Relaxed structures from a DFT study of Ir on Si's site in SiGe (F-43m)

They can include metastable forms and reference structures, such as a clean host or a free molecule. Learned potentials proposed many of the starting structures, and made any amorphous part.

A periodic cell (Ge128IrSi127, charge +1), relaxed in HSE06:
256
Lattice="-11.1025 11.1025 11.1025 11.1025 -11.1025 11.1025 11.1025 11.1025 -11.1025" pbc="T T T"
Si 9.713 9.716 -9.714
Ge 8.325 8.329 -8.326
Si 9.709 6.945 -6.934
Si 6.936 9.717 -6.938
Ge 8.325 5.552 -5.55
Ge 5.551 8.327 -5.551
Ge 11.101 8.33 -5.55
Ge 8.323 11.101 -5.548
Si 4.16 4.164 -4.161
Si 9.709 4.168 -4.157
Si 15.263 4.161 -4.162
Si 6.936 6.941 -4.162
Si 12.484 6.936 -4.166
Si 9.713 9.717 -4.161
Si 6.936 12.496 -4.161
Ge 2.774 2.774 -2.776
Ge 8.325 2.776 -2.773
Ge 13.877 2.775 -2.772
Ge 19.426 2.776 -2.778
Ge 5.55 5.551 -2.776
Ge 11.101 5.552 -2.773
Ge 2.781 8.329 -2.774
Ge 8.326 8.327 -2.776
Ge 13.878 8.324 -2.778
Ge 5.548 11.097 -2.774
Si 4.165 1.389 -1.39
Si 9.713 1.388 -1.386
Si 15.266 1.387 -1.386
Si 1.386 4.161 -1.388
Si 6.936 4.164 -1.386
Si 12.489 4.164 -1.386
Si 18.039 4.161 -1.389
Si 4.16 6.937 -1.385
Si 9.713 6.941 -1.386
Si 15.263 6.937 -1.389
Si 6.94 9.717 -1.385
Si 12.488 9.713 -1.39
Si 4.164 12.513 -1.389
Si 1.41 15.267 -1.389
Ge 2.776 0 -0.001
Ge 8.326 0 0.001
Ge 13.879 -0.001 0.001
Ge 19.429 0.001 0.001
Ge 5.55 2.774 0
Ge 11.1 2.777 0.001
Ge 16.653 2.775 0.001
Ge 2.775 5.547 0
Ge 8.323 5.554 -0.001
Ge 13.877 5.551 0.001
Ge 5.548 8.329 -0.006
Ge 11.103 8.327 0
Ge 2.77 11.108 0.005
Ge 8.33 11.103 0
Ge 0.004 13.873 0.005
Ge 5.562 13.88 -0.002
Ge 2.777 16.666 -0.002
Ge 0 19.433 0
Si 4.163 -1.386 1.387
Si 15.267 -1.39 1.389
Si 1.387 1.387 1.388
Si 6.938 1.388 1.388
Si 12.49 1.388 1.388
Si 18.041 1.387 1.388
Si -1.389 4.161 1.387
Si 4.163 4.161 1.389
Si 9.712 4.165 1.389
Si 15.267 4.165 1.387
Si 1.387 6.933 1.388
Si 6.936 6.941 1.393
Si 12.489 6.939 1.388
Si 4.164 9.713 1.41
Si 9.716 9.714 1.389
Ir 1.387 12.49 1.388
Si 6.944 12.49 1.388
Si -1.39 15.267 1.411
Si 4.164 15.267 1.365
Si 1.387 18.047 1.388
Ge 2.775 -2.772 2.776
Ge 8.323 -2.779 2.777
Ge 13.877 -2.776 2.775
Ge -0.002 0 2.777
Ge 5.551 0.001 2.775
Ge 11.1 -0.001 2.775
Ge 16.653 0 2.775
Ge -2.776 2.774 2.775
Ge 2.776 2.775 2.777
Ge 8.326 2.775 2.775
Ge 13.879 2.777 2.775
Ge 0 5.547 2.775
Ge 5.552 5.548 2.776
Ge 11.102 5.551 2.775
Ge -2.774 8.329 2.781
Ge 2.777 8.315 2.778
Ge 8.329 8.326 2.776
Ge 0.004 11.107 2.771
Ge 5.562 11.1 2.778
Ge 2.77 13.873 2.771
Ge -0.003 16.666 2.778
Ge 5.549 16.652 2.782
Si 4.16 -4.162 4.161
Si 15.263 -4.161 4.165
Si 1.386 -1.386 4.164
Si 6.936 -1.389 4.161
Si 12.489 -1.389 4.162
Si -1.391 1.389 4.166
Si 4.165 1.386 4.166
Si 9.713 1.387 4.162
Si 15.266 1.388 4.162
Si -4.162 4.164 4.161
Si 1.388 4.161 4.164
Si 6.941 4.161 4.165
Si 12.49 4.164 4.162
Si -1.386 6.937 4.161
Si 4.167 6.932 4.168
Si 9.716 6.937 4.165
Si 1.41 9.713 4.165
Si 6.945 9.71 4.168
Si -1.39 12.513 4.165
Si 4.164 12.467 4.165
Si 1.364 15.267 4.165
Ge 11.101 -2.777 5.548
Ge 8.325 -0.001 5.548
Ge 13.877 0 5.547
Ge 11.102 2.775 5.547
Ge 16.654 2.776 5.548
Ge 13.878 5.552 5.548
Ge -0.007 8.329 5.549
Ge -2.775 11.097 5.549
Ge 5.549 13.884 5.55
Ge 2.781 16.652 5.55
Ge 8.326 -5.551 5.552
Ge 13.878 -5.549 5.554
Ge 5.551 -2.776 5.552
Ge 2.774 0.001 5.551
Ge 0 2.774 5.551
Ge 5.553 2.776 5.554
Ge 2.775 5.548 5.552
Ge -2.777 5.551 5.551
Ge 8.326 5.551 5.552
Ge -5.552 8.327 5.551
Ge 5.552 8.326 5.552
Ge 11.101 8.324 5.554
Ge 2.777 11.1 5.563
Ge 8.329 11.102 5.552
Ge -0.003 13.88 5.563
Si 6.937 -4.165 6.938
Si 12.484 -4.161 6.942
Si 4.161 -1.389 6.937
Si 9.709 -1.393 6.933
Si 15.263 -1.385 6.938
Si 1.387 1.388 6.939
Si 6.941 1.382 6.942
Si 12.49 1.388 6.933
Si -1.386 4.164 6.937
Si 4.164 4.161 6.941
Si 9.716 4.161 6.938
Si 15.27 4.168 6.933
Si -4.163 6.941 6.937
Si 1.393 6.941 6.937
Si 6.94 6.937 6.941
Si 12.495 6.936 6.942
Si -6.939 9.717 6.937
Si -1.386 9.717 6.941
Si 4.167 9.71 6.946
Si 9.716 9.713 6.941
Si -4.162 12.496 6.937
Si 1.387 12.49 6.945
Si 6.936 12.485 6.937
Ge 5.551 -5.551 8.327
Ge 11.101 -5.554 8.326
Ge 8.325 -2.777 8.326
Ge 0 0 8.327
Ge 5.548 -0.001 8.326
Ge 11.1 -0.002 8.315
Ge -2.774 2.776 8.326
Ge 2.774 2.775 8.327
Ge 8.328 2.781 8.329
Ge 13.879 2.777 8.315
Ge 11.096 5.549 8.329
Ge -5.551 5.552 8.326
Ge -0.002 5.554 8.324
Ge 5.551 5.551 8.327
Ge -8.327 8.33 8.326
Ge -2.777 8.327 8.327
Ge 2.775 8.326 8.33
Ge 8.326 8.326 8.327
Ge -5.549 11.101 8.324
Ge -0.001 11.103 8.331
Ge 5.552 11.102 8.33
Si 9.709 -4.17 9.71
Si 6.932 -1.393 9.71
Si 12.467 -1.389 9.714
Si -1.387 1.388 9.714
Si 4.161 1.387 9.714
Si 9.713 1.365 9.714
Si -4.158 4.168 9.71
Si 1.388 4.165 9.713
Si 6.937 4.161 9.717
Si -6.935 6.945 9.71
Si -1.386 6.941 9.714
Si 4.164 6.937 9.717
Si 9.716 6.94 9.717
Si -9.715 9.716 9.714
Si -4.162 9.717 9.714
Si 1.388 9.714 9.717
Si 6.941 9.713 9.717
Si 9.712 12.489 9.713
Ge 11.101 -8.328 11.101
Ge 8.325 -5.554 11.102
Ge 5.548 -2.777 11.102
Ge 11.1 -2.788 11.101
Ge 2.774 -0.001 11.101
Ge 8.314 -0.002 11.101
Ge 0 2.777 11.101
Ge 5.547 2.775 11.103
Ge 8.328 5.549 11.097
Ge -2.774 5.552 11.102
Ge 2.774 5.551 11.103
Ge -5.551 8.33 11.102
Ge 0 8.327 11.104
Ge 5.553 8.324 11.102
Si 6.941 -4.161 12.485
Si 4.161 -1.389 12.49
Si 9.713 -1.389 12.468
Si 1.387 1.388 12.49
Si 6.933 1.388 12.49
Si -1.387 4.164 12.49
Si 4.161 4.164 12.491
Si -4.167 6.936 12.485
Si 1.387 6.939 12.49
Si 6.941 6.936 12.496
Si -1.391 9.713 12.489
Ge 5.553 -5.549 13.879
Ge 2.774 -2.776 13.878
Ge 0 -0.001 13.879
Ge 5.547 0 13.878
Ge -2.772 2.775 13.878
Ge 2.774 2.777 13.879
Ge 8.314 2.777 13.88
Ge 0 5.551 13.878
Ge 5.548 5.552 13.879
Si 4.164 -4.161 15.264
Si 1.388 -1.39 15.268
Si 6.937 -1.385 15.263
Si -1.387 1.387 15.267
Si 4.161 1.388 15.267
Si -4.163 4.161 15.264
Si 1.386 4.165 15.268
Si 6.932 4.168 15.271
Si -1.39 6.937 15.264
Ge 2.774 0 16.654
Ge 0 2.775 16.654
Ge 5.548 2.776 16.655
Si 1.387 1.387 18.042
Si -1.39 4.161 18.04
Ge 0 0.001 19.429

A periodic cell (Ge128IrSi127, net moment 1 μB), relaxed in HSE06:
256
Lattice="-11.1025 11.1025 11.1025 11.1025 -11.1025 11.1025 11.1025 11.1025 -11.1025" pbc="T T T"
Ge 11.101 11.099 -8.325
Si 6.941 9.71 -6.938
Si 12.488 9.709 -6.94
Si 9.712 12.49 -6.936
Ge 11.101 8.318 -5.554
Ge 5.552 13.88 -5.552
Ge 5.55 8.328 -5.548
Ge 8.322 11.101 -5.546
Si 4.162 4.166 -4.16
Si 9.714 4.163 -4.161
Si 15.272 4.163 -4.155
Si 6.939 6.939 -4.163
Si 12.489 6.934 -4.163
Si 4.16 9.719 -4.16
Si 9.714 9.71 -4.165
Si 6.932 12.493 -4.156
Si 4.163 15.266 -4.165
Ge 2.776 2.776 -2.773
Ge 8.325 2.777 -2.774
Ge 13.879 2.776 -2.772
Ge 5.548 5.557 -2.773
Ge 11.101 5.551 -2.773
Ge 2.771 8.341 -2.766
Ge 8.323 8.328 -2.774
Ge 13.877 8.324 -2.776
Ge 5.538 11.104 -2.762
Ge 11.102 11.1 -2.778
Ge 5.551 16.651 -2.775
Ge 2.777 19.421 -2.771
Si 9.711 1.387 -1.386
Si 15.268 1.388 -1.384
Si 1.389 4.166 -1.385
Si 6.936 4.166 -1.387
Si 12.489 4.163 -1.386
Si 4.159 6.949 -1.384
Si 9.712 6.941 -1.386
Si 15.264 6.938 -1.385
Si 6.936 9.719 -1.384
Si 12.489 9.714 -1.389
Si 4.145 12.508 -1.37
Si 4.157 18.025 -1.381
Si 1.389 20.811 -1.386
Ge 13.879 0 0.001
Ge 19.433 -0.003 0.004
Ge 0.005 2.778 0.006
Ge 5.549 2.776 0
Ge 11.099 2.776 0.001
Ge 16.656 2.775 0.003
Ge 13.877 5.55 0.002
Ge 2.774 5.557 0.002
Ge 8.322 5.556 0.001
Ge 5.541 8.342 0.005
Ge 11.102 8.327 0.001
Ge 8.328 11.105 0.001
Ge 5.555 13.881 0.005
Ge 2.767 16.629 0.008
Ge 0.001 19.422 0.002
Ge 2.724 11.147 0.05
Si 9.713 -1.389 1.387
Si 15.267 -1.389 1.389
Si 1.387 1.386 1.388
Si 6.936 1.387 1.387
Si 12.49 1.389 1.388
Si 18.044 1.387 1.39
Si -1.386 4.166 1.39
Si 4.161 4.166 1.387
Si 9.711 4.166 1.388
Si 15.269 4.166 1.388
Si 1.387 6.948 1.388
Si 6.933 6.947 1.39
Si 12.49 6.939 1.388
Si 4.152 9.738 1.405
Si 9.715 9.716 1.388
Si 6.942 12.49 1.391
Ir 1.388 12.597 1.389
Si 4.161 15.246 1.399
Si 1.387 18.03 1.388
Si -1.387 20.811 1.39
Ge 0.049 11.147 2.725
Ge 13.878 -2.775 2.776
Ge 5.547 -0.003 2.772
Ge 11.101 0 2.775
Ge 16.656 -0.002 2.776
Ge -2.774 2.776 2.777
Ge 2.77 2.778 2.771
Ge 8.324 2.775 2.774
Ge 13.881 2.776 2.776
Ge 11.103 5.55 2.775
Ge 0.001 5.557 2.775
Ge 5.549 5.554 2.774
Ge -2.767 8.341 2.772
Ge 2.779 8.331 2.78
Ge 8.33 8.327 2.776
Ge 5.563 11.103 2.788
Ge 2.839 13.816 2.84
Ge 0.008 16.629 2.768
Ge 5.552 16.648 2.781
Ge -2.772 19.421 2.778
Ge 2.774 19.422 2.774
Si -1.371 12.508 4.146
Si 15.265 -4.162 4.166
Si 6.935 -1.391 4.159
Si 12.491 -1.387 4.163
Si 4.152 1.385 4.153
Si 9.712 1.388 4.161
Si 15.268 1.387 4.163
Si -4.161 4.166 4.163
Si 1.386 4.166 4.162
Si 6.935 4.164 4.16
Si 12.491 4.163 4.163
Si -1.384 6.949 4.16
Si 4.164 6.94 4.165
Si 9.716 6.938 4.162
Si -4.161 9.719 4.161
Si 1.404 9.738 4.153
Si 6.948 9.711 4.169
Si 4.226 12.479 4.227
Si 1.398 15.246 4.162
Si -4.166 15.266 4.164
Si -1.382 18.025 4.158
Si 4.163 18.038 4.164
Ge 11.102 -2.776 5.548
Ge 2.771 -0.003 5.548
Ge 8.321 -0.001 5.545
Ge 5.533 2.777 5.534
Ge 11.1 2.776 5.548
Ge -2.773 5.557 5.549
Ge 8.324 5.553 5.546
Ge 0.004 8.342 5.542
Ge -2.763 11.105 5.539
Ge 8.332 -5.549 5.554
Ge 13.878 -5.547 5.556
Ge 5.55 -2.777 5.551
Ge 13.877 0.002 5.55
Ge -0.001 2.776 5.55
Ge 2.773 5.554 5.55
Ge 13.879 5.551 5.55
Ge -5.549 8.328 5.551
Ge 5.552 8.328 5.553
Ge 11.103 8.324 5.553
Ge 2.788 11.103 5.564
Ge 8.334 11.102 5.557
Ge -5.553 13.88 5.553
Ge 0.004 13.881 5.556
Ge 5.593 13.885 5.594
Ge 2.78 16.648 5.553
Ge -2.776 16.651 5.552
Si 9.719 -6.939 6.943
Si 6.939 -4.164 6.94
Si 12.488 -4.156 6.945
Si 4.158 -1.391 6.936
Si 9.709 -1.391 6.93
Si 1.386 1.387 6.937
Si 6.912 1.384 6.912
Si 12.487 1.388 6.936
Si -1.388 4.166 6.936
Si 4.159 4.164 6.936
Si 9.708 4.163 6.932
Si -4.164 6.939 6.94
Si 1.389 6.947 6.934
Si 6.939 6.938 6.939
Si 12.491 6.934 6.94
Si -6.939 9.71 6.942
Si -1.385 9.719 6.937
Si 4.168 9.711 6.949
Si 9.719 9.712 6.943
Si -4.157 12.493 6.933
Si 1.391 12.49 6.943
Si 6.966 12.487 6.967
Ge 8.345 -8.325 8.345
Ge 5.553 -5.549 8.333
Ge 11.104 -5.549 8.329
Ge 8.325 -2.775 8.326
Ge 5.544 -0.001 8.322
Ge 11.09 0 8.315
Ge -2.775 2.777 8.326
Ge 2.773 2.775 8.325
Ge 8.285 2.782 8.286
Ge 13.874 2.778 8.323
Ge 11.097 5.545 8.327
Ge 0 5.556 8.323
Ge 5.545 5.553 8.325
Ge -2.775 8.328 8.324
Ge 2.775 8.327 8.331
Ge 8.327 8.325 8.328
Ge -5.547 11.101 8.323
Ge 0 11.105 8.329
Ge 5.557 11.102 8.335
Si 9.725 -9.718 9.726
Si 6.942 -6.939 9.719
Si 9.713 -4.162 9.714
Si 6.929 -1.391 9.71
Si 12.474 -1.365 9.726
Si -1.387 1.387 9.712
Si 4.16 1.388 9.713
Si 9.651 1.376 9.652
Si 12.479 4.143 9.718
Si -4.162 4.163 9.715
Si 1.387 4.166 9.712
Si 6.931 4.163 9.709
Si -1.387 6.941 9.713
Si 4.161 6.938 9.717
Si 9.714 6.935 9.715
Si -4.166 9.71 9.715
Si 1.387 9.716 9.716
Si 6.942 9.712 9.72
Si -6.937 12.49 9.713
Ge 11.039 2.712 11.04
Ge 8.328 -5.549 11.105
Ge 5.547 -2.776 11.103
Ge 11.099 -2.772 11.099
Ge 2.775 0 11.102
Ge 8.314 0 11.091
Ge 0 2.776 11.1
Ge 5.547 2.776 11.101
Ge 2.774 5.55 11.104
Ge 8.326 5.545 11.098
Ge -2.774 5.551 11.101
Ge -5.555 8.318 11.102
Ge 0 8.327 11.103
Ge 5.552 8.324 11.104
Ge -8.326 11.099 11.101
Ge -2.779 11.1 11.103
Si 6.944 -4.156 12.489
Si 4.162 -1.387 12.491
Si 9.725 -1.365 12.474
Si 1.387 1.389 12.491
Si 6.936 1.388 12.488
Si 9.717 4.143 12.48
Si -1.387 4.163 12.49
Si 4.162 4.163 12.492
Si -4.164 6.934 12.49
Si 1.387 6.939 12.491
Si 6.939 6.934 12.492
Si -6.941 9.709 12.489
Ge 5.555 -5.547 13.879
Ge 2.775 -2.775 13.879
Ge 0 0 13.88
Ge 5.549 0.002 13.878
Ge -2.773 2.776 13.88
Ge 2.775 2.776 13.881
Ge 8.322 2.778 13.875
Ge 0.001 5.55 13.878
Ge 5.549 5.551 13.88
Ge -2.777 8.324 13.878
Si 4.165 -4.162 15.266
Si 1.388 -1.389 15.268
Si -1.385 1.388 15.269
Si 4.162 1.387 15.269
Si -4.156 4.163 15.272
Si 1.388 4.165 15.27
Si -1.386 6.938 15.265
Ge 2.776 -0.002 16.657
Ge 0.002 2.775 16.657
Si 1.389 1.387 18.045
Ge 0.004 -0.003 19.434

A periodic cell (Ge128IrSi127, charge -1), relaxed in r2SCAN:
256
Lattice="-11.0934 11.0934 11.0934 11.0934 -11.0934 11.0934 11.0934 11.0934 -11.0934" pbc="T T T"
Si 9.709 9.707 -9.707
Ge 8.321 8.325 -8.32
Si 9.705 6.945 -6.928
Ge 8.322 5.549 -5.544
Ge 13.876 5.631 -5.461
Ge 11.092 8.331 -5.536
Ge 8.317 11.097 -5.546
Ge 5.547 13.87 -5.548
Si 6.933 6.933 -4.16
Si 9.703 9.714 -4.155
Si 6.926 12.478 -4.161
Si 9.704 4.166 -4.145
Si 15.256 4.175 -4.145
Si 12.477 6.99 -4.103
Ge 8.319 2.774 -2.766
Ge 13.867 2.777 -2.769
Ge 19.411 2.772 -2.77
Ge 5.549 5.539 -2.776
Ge 11.092 5.558 -2.76
Ge 8.317 8.322 -2.771
Ge 5.537 11.09 -2.775
Ge 2.777 13.858 -2.773
Ge 8.3 13.87 -2.764
Ge 5.538 16.639 -2.771
Si 9.708 1.386 -1.385
Si 15.252 1.386 -1.384
Si 1.388 4.158 -1.389
Si 6.932 4.157 -1.383
Si 12.481 4.164 -1.382
Si 4.161 6.924 -1.398
Si 9.702 6.939 -1.378
Si 6.925 9.705 -1.388
Si 4.115 12.437 -1.381
Si 9.693 12.484 -1.382
Si 1.399 15.219 -1.356
Si 6.894 15.237 -1.369
Si 4.154 18.024 -1.381
Ge 2.636 10.989 -0.119
Ge 8.32 0 0.001
Ge 19.414 0 0.001
Ge 0.001 2.774 0.001
Ge 5.543 2.773 0.002
Ge 11.094 2.775 0.002
Ge 16.637 2.773 0.003
Ge 2.773 5.546 -0.002
Ge 8.315 5.549 0.004
Ge 13.866 5.553 0.005
Ge 5.534 8.323 -0.002
Ge 11.087 8.329 0.009
Ge 8.302 11.098 0.004
Ge 5.485 13.849 0.017
Ge 2.775 16.636 0.01
Ge 0.004 19.412 0.002
Ge 0.105 13.76 0.092
Si 4.109 9.721 1.342
Si 4.158 -1.386 1.386
Si 9.705 -1.388 1.387
Si 1.389 1.387 1.388
Si 6.932 1.387 1.388
Si 12.481 1.387 1.388
Si 18.027 1.387 1.388
Si -1.384 4.161 1.39
Si 4.158 4.161 1.389
Si 9.706 4.162 1.388
Si 15.255 4.166 1.389
Si 1.385 6.936 1.381
Si 6.924 6.935 1.385
Si 12.478 6.94 1.391
Si -1.333 9.737 1.38
Si 9.693 9.712 1.391
Ir 1.614 12.488 1.396
Si 6.903 12.481 1.388
Si -1.33 15.221 1.394
Si 4.112 15.242 1.432
Si 1.386 18.026 1.394
Ge 0.105 11.195 2.679
Ge 2.773 -2.771 2.777
Ge 8.315 -2.774 2.771
Ge 0.001 0.001 2.775
Ge 5.543 0.002 2.772
Ge 11.093 0 2.774
Ge 16.638 0.002 2.773
Ge -2.772 2.775 2.774
Ge 2.772 2.775 2.778
Ge 8.32 2.774 2.774
Ge 13.866 2.778 2.775
Ge 0.004 5.549 2.774
Ge 5.546 5.547 2.777
Ge 11.088 5.554 2.775
Ge -2.745 8.34 2.761
Ge 2.776 8.324 2.764
Ge 8.3 8.33 2.777
Ge 5.485 11.111 2.757
Ge 11.086 11.093 2.777
Ge -2.749 13.871 2.779
Ge 8.302 13.864 2.771
Ge 0.003 16.65 2.796
Ge 5.534 16.64 2.779
Ge 2.651 13.982 2.904
Si 1.399 9.74 4.13
Si 6.894 9.724 4.144
Si -1.334 12.489 4.136
Si 4.162 -4.147 4.175
Si 1.388 -1.383 4.165
Si 6.932 -1.381 4.159
Si 12.481 -1.39 4.157
Si 18.027 -1.385 4.156
Si -1.386 1.388 4.162
Si 4.161 1.389 4.165
Si 9.708 1.389 4.16
Si 15.252 1.389 4.16
Si -4.158 4.164 4.161
Si 1.384 4.162 4.166
Si 6.934 4.161 4.163
Si 12.477 4.166 4.161
Si -1.382 6.942 4.157
Si 4.154 6.936 4.156
Si 9.696 6.94 4.161
Si -4.139 9.713 4.156
Si 12.478 9.705 4.164
Si 4.12 12.523 4.16
Si 9.693 12.478 4.158
Si -4.15 15.25 4.158
Si 6.925 15.257 4.164
Si 1.385 15.373 4.284
Ge 8.316 -5.547 5.547
Ge 11.091 -2.783 5.536
Ge 16.643 -2.777 5.538
Ge 8.319 0.002 5.542
Ge 13.867 -0.002 5.545
Ge 11.096 2.773 5.548
Ge 2.776 5.548 5.549
Ge 13.869 5.55 5.547
Ge -2.771 5.553 5.546
Ge -5.535 8.326 5.543
Ge 0.009 8.342 5.527
Ge 5.538 8.322 5.546
Ge -2.745 11.108 5.531
Ge 2.776 11.102 5.548
Ge 8.3 11.092 5.54
Ge -5.538 13.864 5.544
Ge 5.55 -2.762 5.552
Ge 2.773 0.004 5.553
Ge -0.005 2.775 5.554
Ge 5.552 2.773 5.553
Ge 8.322 5.546 5.553
Ge 11.09 8.315 5.553
Ge 0.002 13.89 5.562
Ge 5.54 13.872 5.553
Si 6.933 -4.157 6.937
Si 12.477 -4.213 6.88
Si 4.162 -1.377 6.943
Si 9.702 -1.391 6.92
Si 15.255 -1.399 6.922
Si 1.385 1.39 6.94
Si 6.945 1.39 6.942
Si 12.478 1.381 6.933
Si -1.397 4.161 6.94
Si 4.164 4.162 6.938
Si 9.711 4.157 6.941
Si 15.248 4.156 6.934
Si -4.162 6.932 6.936
Si 1.386 6.944 6.925
Si 6.932 6.936 6.933
Si 12.479 6.924 6.944
Si -6.929 9.706 6.931
Si -1.381 9.711 6.928
Si 4.155 9.711 6.935
Si 9.696 9.707 6.929
Si -4.147 12.479 6.926
Si 1.386 12.487 6.936
Si 6.928 12.483 6.938
Ge 13.874 -2.853 8.24
Ge 11.092 -5.556 8.311
Ge 5.55 -5.541 8.333
Ge 8.322 -2.774 8.319
Ge -0.006 0.008 8.329
Ge 5.554 0.005 8.325
Ge 11.092 -0.022 8.305
Ge 2.776 2.775 8.325
Ge 8.345 2.761 8.336
Ge 5.558 5.542 8.327
Ge 11.102 5.525 8.342
Ge -0.003 5.553 8.316
Ge -8.318 8.319 8.32
Ge -2.771 8.322 8.316
Ge 2.775 8.319 8.322
Ge 8.323 8.314 8.323
Ge -5.541 11.095 8.315
Ge 0.003 11.095 8.321
Ge 5.546 11.091 8.323
Ge 11.088 11.093 8.316
Ge 2.775 -2.734 8.36
Si 12.474 -1.501 9.589
Si 9.707 -9.707 9.708
Si 6.933 -6.934 9.714
Si 9.704 -4.171 9.703
Si 4.162 -4.15 9.718
Si 1.382 -1.361 9.733
Si 6.942 -1.383 9.711
Si 4.167 1.392 9.713
Si 9.755 1.379 9.73
Si 1.385 4.163 9.705
Si 6.954 4.156 9.713
Si -1.397 6.928 9.708
Si 4.164 6.93 9.708
Si 9.713 6.926 9.712
Si -4.159 9.707 9.705
Si 1.384 9.702 9.708
Si 6.935 9.704 9.708
Si 12.478 9.707 9.703
Si -6.932 12.48 9.703
Ge 8.32 -5.55 11.096
Ge 5.555 -2.768 11.099
Ge 11.094 -2.783 11.072
Ge 2.778 0.013 11.107
Ge 8.342 -0.004 11.089
Ge -0.007 2.776 11.093
Ge 5.563 2.772 11.098
Ge -2.794 5.539 11.092
Ge 2.776 5.544 11.094
Ge 8.351 5.526 11.108
Ge -5.548 8.32 11.092
Ge -0.005 8.315 11.093
Ge 5.554 8.313 11.096
Ge -8.321 11.094 11.09
Ge 2.773 11.089 11.094
Si 6.947 -4.149 12.484
Si 4.167 -1.381 12.486
Si 1.383 1.388 12.482
Si 6.958 1.387 12.481
Si -1.401 4.157 12.478
Si 4.167 4.156 12.478
Si -4.17 6.933 12.484
Si 1.384 6.928 12.478
Si 6.949 6.923 12.479
Si 4.163 9.702 12.48
Ge 5.553 -5.539 13.867
Ge 2.776 -2.769 13.869
Ge 5.562 0.004 13.866
Ge 2.778 2.763 13.857
Ge -0.007 5.54 13.861
Ge 5.555 5.542 13.864
Ge 2.773 8.315 13.864
Si 1.382 4.138 15.231
Si -1.392 6.93 15.247
Si 4.163 6.925 15.245
Si 4.165 -4.155 15.255
Si 4.167 1.384 15.251
Ge 2.776 0 16.638
Ge -0.007 2.767 16.634
Ge 2.775 5.511 16.604
Si 1.384 1.385 18.023
Si -1.391 4.154 18.024
Si 4.162 4.152 18.02
Ge 2.773 2.771 19.41
